Relaxed crystal structures

ZnSb2O6 (P42/mnm), relaxed in PBE:
{"group": "P4_2/mnm", "cell": {"a": 4.754, "c": 9.416}, "sites": [["Zn", "2a", 0, 0, 0], ["Sb", "4e", 0, 0, 0.3321], ["O", "4f", 0.3114, 0.3114, 0], ["O", "8j", 0.3017, 0.3017, 0.3274]]}

Sr2RhSbO6 (P21/c), relaxed in PBE:
{"group": "P2_1/n", "cell": {"a": 5.701, "b": 5.689, "c": 8.032, "beta": 90.19}, "sites": [["Sr", "4e", 0.4932, 0.0357, 0.2511], ["Rh", "2a", 0, 0, 0], ["Sb", "2d", 0, 0, 0.5], ["O", "4e", 0.2166, 0.2905, 0.039], ["O", "4e", 0.2916, 0.7836, 0.0395], ["O", "4e", 0.925, 0.9872, 0.2536]]}

RhSbO4 (I41md), relaxed in PBE:
{"group": "I4_1md", "cell": {"a": 6.631, "c": 6.318}, "sites": [["Rh", "4a", 0, 0, 0], ["Sb", "4a", 0, 0, 0.5071], ["O", "8b", 0, 0.3071, 1.0011], ["O", "8b", 0, 0.3093, 0.5063]]}

LuSbO4 (Cmmm), relaxed in PBE:
{"group": "Cmmm", "cell": {"a": 6.836, "b": 7.161, "c": 3.253}, "sites": [["Sb", "2a", 0, 0, 0], ["Lu", "2c", 0.5, 0, 0.5], ["O", "4g", 0.2874, 0, 0], ["O", "4j", 0, 0.1821, 0.5]]}
